Relaxed structures from a DFT study of Ga on Hf's site near the interface of amorphous HfO2 on amorphous InGaZn4O7

They can include metastable forms and reference structures, such as a clean host or a free molecule. Learned potentials proposed many of the starting structures, and made any amorphous part.

A periodic cell (Ga12Hf39In11O157Zn44, charge -1), relaxed in r2SCAN:
263
Lattice="11 0 0 0 11 0 0 0 26.5684" pbc="T T T"
O 4.416 8.726 0.238
O 3.03 6.604 0.618
O 0.087 7.243 0.725
O 6.866 8.976 0.849
In 1.405 2.637 0.861
O 9.743 9.561 0.985
Zn 0.185 10.859 1.036
Zn 7.397 7.105 1.158
O 6.188 5.581 1.315
Zn 5.949 1.844 1.401
Zn 2.829 8.421 1.431
O 5.213 0.023 1.543
O 1.395 4.596 1.505
O 1.866 10.028 1.53
In 7.995 10.559 1.603
Zn 4.413 6.042 1.914
O 10.842 1.632 2.042
Zn 3.348 0.12 2.138
Zn 10.217 7.984 2.287
O 7.779 1.469 2.379
Zn 5.567 9.137 2.392
O 2.609 1.903 2.463
O 5.38 3.275 2.548
O 8.893 4.145 2.692
Zn 6.911 4.391 2.693
Ga 9.289 2.382 2.814
O 8.453 7.277 2.827
O 4.279 7.832 2.86
Zn 1.49 5.208 3.273
O 3.478 5.452 3.622
O 7.051 9.938 3.561
Zn 0.998 1.843 3.716
In 3.728 3.235 3.719
O 0.11 6.476 3.757
O 10.291 9.157 3.989
O 3.971 10.605 4.004
In 9.042 5.709 4.151
Zn 5.784 0.227 4.332
O 9.95 1.869 4.54
O 1.721 3.527 4.466
Ga 3.701 7.106 4.524
Zn 8.201 8.682 4.467
O 7.078 4.884 4.626
O 2.214 8.333 4.595
Zn 10.148 10.937 4.742
Ga 0.434 7.928 4.838
O 5.02 2.058 5.006
O 1.267 0.298 5.091
Ga 2.737 10.033 5.163
Zn 6.352 3.355 5.452
O 8.269 7.196 5.698
O 5.047 7.37 5.731
Zn 0.997 4.649 5.943
O 10.004 4.928 5.903
Zn 9.532 3.038 6.129
Zn 6.528 6.134 6.108
O 8.89 10.391 6.121
O 2.279 6.034 6.354
O 6 10.84 6.351
O 0.078 7.923 6.627
Ga 1.175 1.329 6.651
Zn 4.644 1.281 6.73
O 7.739 2.403 6.735
Zn 5.362 8.993 6.725
Ga 7.665 0.489 6.938
O 0.416 2.95 6.944
O 5.344 4.483 6.863
O 3.304 9.519 6.88
In 9.463 6.548 7.349
O 2.84 1.129 7.42
Zn 3.685 5.245 7.426
Zn 10.159 9.542 7.392
Zn 1.93 7.564 7.615
O 0.151 0.224 7.723
O 7.633 5.48 7.955
O 6.358 8.32 8.305
In 6.565 3.61 8.395
O 5.222 1.974 8.476
Ga 2.639 10.416 8.466
O 7.702 0.24 8.749
Zn 0.634 3.858 8.728
O 10.704 5.562 8.762
O 3.506 6.846 8.816
O 9.398 8.348 8.772
O 2.6 4.08 8.854
O 1.489 9.008 8.893
Zn 3.305 2.297 9.201
Zn 4.627 8.32 9.369
Ga 0.231 0.883 9.455
Zn 5.7 0.506 9.609
In 6.742 6.408 9.576
O 4.178 10.197 9.593
O 10.659 2.556 9.794
In 7.702 9.31 9.792
O 2.029 0.706 9.852
O 5.344 4.848 9.996
Zn 8.206 1.307 10.435
O 7.354 3.085 10.374
In 3.277 5.455 10.391
In 10.962 8.886 10.356
O 10.111 10.81 10.38
Ga 10.268 5.887 10.496
O 6.048 7.95 10.783
O 8.41 6.097 10.887
O 4.074 2.012 11.031
O 6.829 10.929 11.075
O 0.511 7.066 11.166
Zn 5.566 3.295 11.331
O 8.898 8.829 11.504
In 3.309 10.889 11.545
Zn 8.388 4.235 11.615
O 10.39 4.511 11.73
Zn 10.719 2.591 11.758
O 2.239 4.53 11.972
O 1.578 9.713 11.997
O 3.698 6.803 12.061
Zn 9.419 10.592 12.232
O 9.033 1.549 12.263
Zn 2.683 2.611 12.302
Zn 2.078 7.884 12.311
Ga 5.18 7.848 12.436
Zn 8.29 7.368 12.602
O 4.639 9.574 12.616
O 0.992 1.743 12.885
Zn 6.266 10.726 12.919
O 5.123 3.956 13.101
Zn 0.52 5.444 13.093
O 6.472 6.987 13.415
O 3.696 0.758 13.476
O 8.146 4.057 13.519
Zn 3.475 5.071 13.454
O 6.492 1.566 13.734
Zn 1.075 10.745 13.735
Ga 8.219 2.24 13.848
O 10.2 9.897 13.839
Zn 6.445 5.016 13.942
O 9.541 6.628 13.911
O 1.396 7.048 13.898
O 7.098 9.539 14.199
O 2.916 3.076 14.276
Zn 10.779 8.08 14.37
Hf 4.747 2.148 14.642
O 10.882 4.221 14.599
Zn 4.019 10.136 14.709
Hf 1.09 2.639 14.893
O 4.392 8.14 15.011
O 9.288 1.457 15.119
O 2.166 9.595 15.115
O 3.087 5.584 15.223
Hf 8.653 10.332 15.247
Hf 9.26 5.203 15.379
O 0.941 0.802 15.494
O 7.258 5.817 15.53
Hf 6.413 7.779 15.539
Hf 2.535 7.494 15.724
O 4.708 0.683 16.043
O 5.032 3.705 15.973
O 8.355 8.348 16.054
O 8.188 3.656 16.178
O 0.567 7.923 16.255
O 7.458 0.452 16.432
O 10.129 10.012 16.519
O 1.762 3.248 16.706
Hf 1.171 10.309 16.858
Hf 3.323 4.568 16.99
O 5.847 9.153 16.989
O 5.636 6.597 17.102
Hf 8.68 1.948 17.235
O 9.792 6.053 17.151
Hf 6.565 4.644 17.304
Hf 9.873 8.11 17.368
O 3.078 6.503 17.507
Hf 5.853 0.099 17.67
O 2.675 8.926 17.715
O 10.194 3.448 18.016
O 1.892 0.713 18.062
O 10.19 0.974 18.251
O 7.199 2.831 18.289
Hf 4.648 7.919 18.285
O 4.788 4.311 18.427
Hf 0.883 2.331 18.502
O 0.144 9.369 18.609
O 7.666 5.57 18.658
O 7.586 0.375 18.908
O 8.68 8.73 18.925
O 4.865 9.911 19.04
O 2.238 3.873 19.088
O 5.102 1.509 19.216
Hf 9.46 4.98 19.152
Hf 1.769 8.584 19.523
O 0.876 6.772 19.559
Hf 9.48 10.593 19.633
O 5.975 7.515 19.831
Hf 4.124 3.263 20.039
O 3.482 7.622 20.072
Hf 7.186 1.999 20.282
O 8.584 3.634 20.41
Ga 1.631 5.296 20.369
O 0.599 1.999 20.519
Hf 7.825 7.832 20.485
Hf 4.405 0.014 20.595
O 2.478 10.186 20.601
O 9.168 6.425 20.719
O 8.978 1.164 20.821
O 10.893 4.562 20.787
O 3.261 1.66 21.1
O 5.837 3.431 21.076
O 3.334 4.92 21.098
O 10.882 10.375 21.106
O 6.231 0.529 21.44
O 8.394 9.587 21.388
Hf 9.976 2.719 21.638
Hf 4.798 7.526 21.625
Hf 1.53 0.608 21.766
O 4.788 9.543 21.984
O 6.771 7.983 22.311
Hf 10.231 5.901 22.385
O 1.341 6.065 22.351
O 5.434 5.801 22.515
O 10.605 7.955 22.493
O 7.854 2.591 22.682
Hf 6.647 10.115 22.823
Hf 6.584 4.167 22.911
Hf 9.991 9.913 22.936
O 10.896 1.266 22.974
Hf 3.216 4.95 23.137
O 1.435 9.811 23.065
O 1.904 3.537 23.175
O 8.176 5.697 23.208
O 3.472 7.374 23.183
O 10.279 4.005 23.278
Hf 1.412 7.771 23.52
O 8.36 0.036 23.563
O 2.387 1.059 23.733
O 4.729 3.54 23.666
O 5.793 0.549 24.234
O 8.644 8.566 24.165
Hf 7.194 7.149 24.271
Hf 0.677 2.595 24.461
O 5.821 8.814 24.579
Hf 7.805 1.608 24.682
Hf 4.064 1.976 24.839
O 0.021 6.775 24.762
O 7.319 3.768 24.936
O 2.567 5.853 24.872
O 10.823 9.707 24.908
Hf 1.847 10.539 25.01
Zn 9.26 4.162 25.052
O 9.59 2.157 25.155
O 5.599 6.154 25.233
O 2.261 8.552 25.248
Hf 4.009 7.397 25.384
O 2.515 2.928 25.689
O 3.696 0.116 25.767
O 0.125 4.137 25.829
Hf 9.869 8.166 25.818
O 8.315 6.817 26.004
O 0.854 0.976 26.074
Hf 5.574 10.268 26.073
Zn 5.973 4.461 26.228
O 7.316 0.452 26.344
O 5.296 2.61 26.29
Hf 1.188 5.792 26.418

A periodic cell (Ga12Hf39In11O157Zn44, charge +1), relaxed in r2SCAN:
263
Lattice="11 0 0 0 11 0 0 0 26.5684" pbc="T T T"
O 4.385 8.63 0.172
O 10.92 7.123 0.568
O 2.944 6.505 0.662
In 1.393 2.535 0.86
O 6.754 8.972 0.934
O 9.696 9.501 0.862
Zn 0.154 10.774 1.05
Zn 7.322 7.115 1.132
O 6.159 5.553 1.308
Zn 5.903 1.797 1.427
O 1.297 4.5 1.505
Zn 2.845 8.374 1.478
O 1.847 9.969 1.531
O 5.154 10.991 1.516
In 7.982 10.511 1.604
O 10.827 1.563 2.028
Zn 4.406 6.025 1.968
Zn 3.31 0.08 2.16
Zn 10.155 7.937 2.192
O 7.775 1.446 2.317
O 2.599 1.871 2.47
Zn 5.516 9.152 2.525
O 5.385 3.252 2.556
O 8.888 4.13 2.675
Zn 6.915 4.378 2.696
Ga 9.278 2.363 2.786
O 8.409 7.261 2.787
O 4.234 7.801 2.891
Zn 1.466 5.188 3.25
O 3.455 5.416 3.613
O 7.042 9.959 3.584
Zn 0.973 1.844 3.721
In 3.721 3.216 3.728
O 0.103 6.518 3.658
O 10.25 9.18 3.91
O 3.998 10.583 4.002
In 9.045 5.716 4.126
Zn 5.793 0.251 4.382
O 9.95 1.882 4.517
O 1.713 3.525 4.452
Zn 8.206 8.704 4.477
O 7.087 4.89 4.612
Ga 3.615 7.041 4.617
O 2.188 8.359 4.568
Zn 10.146 10.945 4.725
Ga 0.402 7.966 4.77
O 5.031 2.072 5.014
O 1.271 0.303 5.09
Ga 2.741 10.036 5.16
Zn 6.375 3.366 5.47
O 8.282 7.199 5.676
O 5.053 7.383 5.718
Zn 1.048 4.689 5.926
O 10.052 4.967 5.87
Zn 9.566 3.072 6.11
Zn 6.538 6.152 6.098
O 8.896 10.39 6.104
O 2.386 6.103 6.236
O 6.012 10.857 6.381
Ga 1.189 1.355 6.643
O 0.099 7.945 6.578
O 7.772 2.426 6.726
Zn 5.377 8.992 6.738
Zn 4.678 1.318 6.757
Ga 7.695 0.508 6.937
O 0.455 2.995 6.928
O 5.373 4.51 6.86
O 3.298 9.497 6.876
In 9.482 6.577 7.338
O 2.861 1.137 7.397
Zn 3.727 5.304 7.428
Zn 10.2 9.572 7.375
Zn 2.002 7.678 7.531
O 0.116 0.296 7.711
O 7.647 5.532 7.969
O 6.373 8.35 8.337
In 6.603 3.66 8.405
O 5.245 2.029 8.492
Ga 2.674 10.461 8.46
O 7.724 0.279 8.749
Zn 0.646 3.89 8.718
O 2.618 4.141 8.823
O 10.705 5.583 8.756
O 3.511 6.908 8.79
O 9.417 8.391 8.758
O 1.482 9.083 8.851
Zn 3.325 2.359 9.2
Ga 0.251 0.924 9.448
Zn 4.655 8.355 9.419
Zn 5.761 0.548 9.6
In 6.766 6.461 9.61
O 4.214 10.248 9.583
O 2.057 0.769 9.831
O 10.696 2.599 9.819
In 7.727 9.352 9.804
O 5.359 4.9 9.997
In 10.964 8.929 10.316
Zn 8.277 1.36 10.438
O 7.399 3.134 10.394
In 3.288 5.514 10.364
O 10.128 10.867 10.393
Ga 10.299 5.921 10.495
O 6.066 8.007 10.842
O 8.444 6.13 10.902
O 4.09 2.083 11.028
O 0.557 7.116 11.113
O 6.898 10.991 11.083
Zn 5.602 3.343 11.317
O 8.942 8.869 11.515
In 3.352 10.97 11.507
Zn 8.422 4.281 11.659
Zn 10.784 2.635 11.775
O 10.433 4.558 11.751
O 2.307 4.557 11.982
O 3.724 6.896 12.032
O 1.61 9.799 11.967
O 9.101 1.599 12.294
Zn 2.074 7.954 12.261
Zn 9.451 10.625 12.256
Zn 2.77 2.656 12.401
Ga 5.19 7.936 12.54
Zn 8.304 7.402 12.593
O 4.718 9.72 12.613
Zn 6.405 10.769 12.932
O 1.033 1.83 12.974
O 5.184 3.982 13.107
Zn 0.602 5.439 13.088
O 3.701 0.911 13.444
Zn 3.591 5.188 13.354
O 6.524 7.019 13.437
O 8.194 4.111 13.582
Zn 1.104 10.85 13.707
O 6.572 1.603 13.765
O 1.422 7.07 13.84
Ga 8.297 2.282 13.867
O 9.555 6.693 13.922
O 10.236 9.984 13.893
Zn 6.476 5.061 14.018
Zn 10.812 8.133 14.31
O 7.181 9.6 14.266
O 2.971 3.176 14.416
Hf 4.838 2.223 14.647
O 10.951 4.276 14.648
Zn 4.061 10.213 14.615
O 4.496 8.218 14.802
O 2.191 9.655 14.889
Hf 1.139 2.683 14.986
O 3.306 5.715 15.13
O 9.351 1.556 15.196
Hf 9.304 5.27 15.37
Hf 8.741 10.37 15.353
O 1.048 0.817 15.552
O 7.288 5.907 15.614
Hf 2.604 7.592 15.602
Hf 6.475 7.853 15.567
O 4.748 0.699 15.983
O 5.188 3.776 15.964
O 8.445 8.396 16.11
O 0.637 7.996 16.166
O 8.218 3.785 16.264
O 7.507 0.51 16.497
O 10.216 10.065 16.663
O 1.825 3.34 16.807
Hf 3.413 4.646 16.842
Hf 1.327 10.266 16.88
O 5.866 9.155 17.017
O 5.518 6.639 17.088
Hf 8.687 2.074 17.244
O 9.847 6.062 17.159
O 2.964 9.017 17.185
Hf 6.602 4.774 17.388
Hf 10.022 8.085 17.385
O 2.965 6.521 17.453
Hf 5.824 0.094 17.647
O 1.886 0.741 18.088
O 10.225 3.53 18.102
Hf 4.402 7.97 18.249
O 10.122 1.052 18.326
O 7.171 2.881 18.316
O 4.742 4.361 18.409
Hf 0.874 2.36 18.566
O 0.381 9.244 18.63
O 7.727 5.785 18.772
O 7.489 0.313 18.966
O 8.794 8.646 18.951
O 4.759 9.928 18.992
O 5.05 1.538 19.201
Hf 9.582 5.098 19.245
O 2.161 3.844 19.331
O 0.516 6.628 19.576
Hf 9.361 10.606 19.582
O 5.72 7.439 19.805
Hf 4.097 3.29 20.026
O 3.079 7.729 20.182
Hf 7.138 1.991 20.273
Hf 7.671 7.688 20.317
Hf 1.163 8.572 20.305
O 8.587 3.599 20.375
Ga 1.592 5.321 20.436
Hf 4.311 0.006 20.552
O 0.531 1.967 20.555
O 2.376 10.284 20.553
O 8.909 1.086 20.871
O 10.821 4.559 20.912
O 8.974 6.383 20.985
O 10.877 10.264 21.019
O 3.242 1.7 21.13
O 5.817 3.428 21.086
O 3.446 5.062 21.158
O 8.308 9.518 21.298
O 6.13 0.534 21.431
Hf 9.909 2.699 21.639
Hf 4.641 7.427 21.573
Hf 1.528 0.659 21.791
O 4.684 9.468 21.902
O 10.941 7.977 22.102
O 6.675 7.973 22.174
O 1.364 5.974 22.358
Hf 10.183 5.891 22.533
O 5.674 5.858 22.603
O 7.843 2.534 22.695
Hf 6.558 10.04 22.703
Hf 9.869 9.828 22.812
Hf 6.496 4.062 22.937
O 10.818 1.124 22.974
O 1.657 9.719 23.015
O 1.77 3.392 23.068
Hf 3.045 4.803 23.16
O 10.279 3.905 23.295
O 3.501 7.263 23.294
O 8.226 5.443 23.473
Hf 1.468 7.72 23.532
O 4.622 3.487 23.645
O 8.264 10.851 23.586
O 2.334 1.037 23.755
O 8.813 8.214 23.772
Hf 7.054 7.073 24.086
O 5.714 0.595 24.235
Hf 0.566 2.489 24.478
O 10.914 6.683 24.54
O 5.993 8.871 24.517
Hf 7.723 1.466 24.663
O 10.789 9.597 24.704
Hf 4.023 1.893 24.839
Zn 9.108 4.085 24.93
O 2.438 5.727 24.89
O 7.157 3.556 24.988
Hf 1.82 10.454 24.978
O 9.513 2.107 25.136
O 5.544 6.094 25.231
O 2.163 8.451 25.31
Hf 3.891 7.208 25.47
O 2.409 2.885 25.645
O 3.644 0.034 25.747
Hf 9.799 8.089 25.661
O 10.994 4.067 25.808
O 8.121 7.009 25.917
O 0.779 0.875 26.037
Hf 5.535 10.188 26.068
O 7.271 0.372 26.33
Zn 5.894 4.415 26.264
O 5.142 2.603 26.365
Hf 1.075 5.654 26.435

A periodic cell (Ga12Hf39In11O157Zn44, charge +1), relaxed in HSE06:
263
Lattice="11 0 0 0 11 0 0 0 26.5684" pbc="T T T"
O 4.41 8.562 0.075
O 2.928 6.449 0.646
O 10.927 7.12 0.591
In 1.502 2.497 0.906
O 9.71 9.511 0.903
O 6.742 8.977 0.955
Zn 7.323 7.116 1.139
Zn 0.174 10.773 1.087
O 6.168 5.541 1.309
Zn 5.872 1.792 1.447
Zn 2.882 8.358 1.411
O 1.222 4.462 1.456
O 1.887 9.958 1.473
O 5.151 10.975 1.51
In 7.972 10.501 1.605
O 10.877 1.574 2.032
Zn 4.421 6.019 1.972
Zn 3.322 0.054 2.192
Zn 10.164 7.915 2.224
O 7.82 1.437 2.278
O 2.64 1.858 2.517
O 5.394 3.24 2.6
Zn 5.527 9.159 2.556
O 8.898 4.116 2.698
Zn 6.921 4.369 2.707
Ga 9.306 2.356 2.774
O 8.418 7.243 2.803
O 4.223 7.804 2.86
Zn 1.463 5.172 3.195
O 3.445 5.424 3.605
O 7.053 9.966 3.598
O 0.113 6.502 3.676
Zn 0.983 1.854 3.751
In 3.743 3.228 3.763
O 10.269 9.168 3.932
O 4.006 10.558 4.026
In 9.042 5.699 4.139
Zn 5.79 0.245 4.417
O 1.728 3.543 4.435
O 9.966 1.873 4.508
Zn 8.219 8.68 4.46
O 7.091 4.881 4.626
Ga 3.617 7.049 4.6
O 2.192 8.353 4.595
Zn 10.152 10.937 4.744
Ga 0.409 7.945 4.788
O 1.288 0.304 5.109
O 5.023 2.083 5.05
Ga 2.745 10.028 5.185
Zn 6.38 3.37 5.507
O 8.284 7.189 5.684
O 5.058 7.399 5.684
Zn 1.05 4.694 5.917
O 10.049 4.959 5.87
Zn 9.578 3.063 6.109
Zn 6.526 6.152 6.085
O 8.906 10.407 6.123
O 2.391 6.09 6.269
O 6.02 10.86 6.397
O 0.09 7.928 6.587
Ga 1.198 1.348 6.665
O 7.781 2.422 6.739
Zn 5.371 8.988 6.747
Zn 4.682 1.317 6.785
Ga 7.699 0.513 6.95
O 0.477 2.993 6.927
O 5.37 4.524 6.897
O 3.307 9.504 6.894
In 9.47 6.566 7.334
O 2.863 1.13 7.415
Zn 10.2 9.562 7.38
Zn 3.713 5.301 7.493
Zn 1.993 7.656 7.561
O 0.124 0.293 7.721
O 7.647 5.524 7.998
O 6.358 8.347 8.35
In 6.59 3.67 8.43
O 5.251 2.037 8.512
Ga 2.671 10.46 8.479
Zn 0.649 3.893 8.726
O 10.697 5.584 8.742
O 7.716 0.268 8.755
O 9.405 8.388 8.759
O 1.47 9.088 8.848
O 2.618 4.153 8.899
O 3.5 6.899 8.854
Zn 3.328 2.361 9.217
Zn 4.644 8.363 9.443
Ga 0.257 0.922 9.454
Zn 5.754 0.537 9.606
In 6.754 6.466 9.607
O 4.202 10.256 9.6
O 2.057 0.774 9.838
O 10.701 2.592 9.816
In 7.721 9.351 9.795
O 5.362 4.913 10.035
In 10.953 8.941 10.303
Zn 8.261 1.36 10.438
O 7.372 3.129 10.403
In 3.312 5.518 10.446
O 10.134 10.871 10.394
Ga 10.286 5.933 10.47
O 6.068 7.998 10.839
O 8.436 6.129 10.882
O 4.073 2.101 11.049
O 0.52 7.133 11.104
O 6.907 10.986 11.083
Zn 5.572 3.356 11.355
O 8.937 8.877 11.488
In 3.334 10.989 11.529
Zn 8.436 4.271 11.62
O 10.428 4.561 11.711
Zn 10.77 2.633 11.773
O 1.607 9.81 11.943
O 2.302 4.618 12.068
O 3.714 6.911 12.076
Zn 2.062 7.964 12.208
Zn 9.428 10.624 12.242
O 9.086 1.603 12.296
Zn 2.743 2.693 12.396
Zn 8.315 7.397 12.543
Ga 5.173 7.96 12.525
O 4.704 9.736 12.588
Zn 6.363 10.801 12.925
O 1.031 1.835 12.966
Zn 0.565 5.468 13.069
O 5.141 4.025 13.161
O 6.535 7.062 13.406
O 3.731 0.939 13.451
O 8.188 4.112 13.548
Zn 3.484 5.147 13.596
Zn 1.063 10.854 13.694
O 6.547 1.636 13.765
O 1.402 7.129 13.821
Ga 8.277 2.285 13.863
Zn 6.495 5.106 13.933
O 9.561 6.675 13.88
O 10.207 9.985 13.889
Zn 10.757 8.135 14.339
O 7.17 9.631 14.263
O 2.947 3.208 14.414
Hf 4.805 2.243 14.642
O 10.936 4.272 14.616
Zn 4.059 10.26 14.61
O 4.496 8.223 14.776
O 2.181 9.714 14.911
Hf 1.114 2.676 14.972
O 9.335 1.566 15.187
Hf 9.281 5.248 15.316
O 3.134 5.764 15.417
Hf 8.737 10.374 15.352
Hf 2.575 7.723 15.488
Hf 6.508 7.871 15.489
O 0.985 0.837 15.585
O 7.279 5.91 15.558
O 4.745 0.735 16.018
O 5.115 3.777 16.031
O 8.458 8.39 16.075
O 8.175 3.776 16.236
O 0.628 8.027 16.195
O 7.505 0.537 16.484
O 10.195 10.07 16.671
O 1.803 3.288 16.791
Hf 1.281 10.301 16.886
Hf 3.388 4.558 17.034
O 5.509 6.656 17.008
O 5.882 9.176 16.968
O 9.796 6.063 17.092
Hf 8.727 2.076 17.248
O 2.904 8.839 17.234
Hf 6.593 4.772 17.325
Hf 10.024 8.085 17.43
Hf 5.85 0.114 17.621
O 10.263 3.521 17.967
O 1.882 0.735 18.119
O 3.087 6.288 18.119
Hf 4.542 8.008 18.15
O 10.142 1.091 18.369
O 7.322 2.99 18.398
O 4.906 4.322 18.459
Hf 0.902 2.367 18.563
O 0.252 9.44 18.709
O 7.698 5.862 18.753
O 7.536 0.384 18.929
O 8.665 8.688 18.895
O 4.774 9.932 18.97
O 2.414 3.821 19.142
Hf 9.497 5.041 19.089
O 5.127 1.537 19.201
O 0.196 7.176 19.238
O 0.47 5.796 19.561
Hf 9.372 10.592 19.555
Ga 2.389 5.768 19.772
O 5.656 7.439 19.82
Hf 4.223 3.256 20.037
Hf 7.207 1.99 20.3
Hf 7.698 7.622 20.284
O 8.926 3.615 20.379
Hf 1.121 8.836 20.414
O 2.783 7.566 20.512
Hf 4.362 0.005 20.552
O 0.544 2.164 20.607
O 2.41 10.39 20.599
O 8.897 1.025 20.907
O 9.095 6.338 20.916
O 5.934 3.461 21.084
O 3.542 5.073 21.139
O 10.903 10.414 21.066
O 3.342 1.73 21.154
O 8.39 9.467 21.287
O 6.171 0.525 21.4
Hf 4.688 7.374 21.642
Hf 1.58 0.829 21.837
Hf 9.842 2.567 21.816
O 4.722 9.443 21.864
O 6.721 7.968 22.146
O 10.988 8.053 22.061
O 1.181 5.908 22.459
O 7.82 2.538 22.637
O 5.74 5.89 22.618
Hf 10.034 6.155 22.727
Hf 6.612 10.018 22.66
Hf 9.922 9.853 22.824
O 10.843 1.076 23.017
O 1.625 3.171 22.971
Hf 6.429 4.064 23.002
O 10.217 4.129 23.019
Hf 2.742 4.704 23.04
O 1.664 9.709 23.014
O 3.529 7.233 23.327
Hf 1.533 7.703 23.48
O 4.51 3.513 23.597
O 8.161 5.455 23.55
O 8.281 10.805 23.59
O 8.965 8.031 23.67
O 2.375 0.988 23.789
Hf 7.057 7.092 24.113
O 5.731 0.646 24.21
O 6.116 8.939 24.471
Hf 0.564 2.408 24.58
O 10.985 6.754 24.618
Hf 7.699 1.446 24.671
O 10.77 9.636 24.728
Hf 4.056 1.901 24.846
Zn 9.109 4.089 24.822
O 2.445 5.616 24.86
O 9.522 2.115 24.994
O 7.12 3.492 24.956
Hf 1.858 10.41 24.992
O 5.589 6.09 25.234
O 2.164 8.396 25.288
Hf 3.872 7.087 25.461
O 2.378 2.868 25.645
O 3.677 0.008 25.733
O 10.966 4.105 25.662
Hf 9.846 8.12 25.712
O 8.139 7.115 25.918
O 0.807 0.849 26.053
Hf 5.545 10.158 26.082
O 7.29 0.352 26.314
Zn 5.902 4.378 26.277
O 5.077 2.596 26.393
Hf 1.054 5.637 26.392
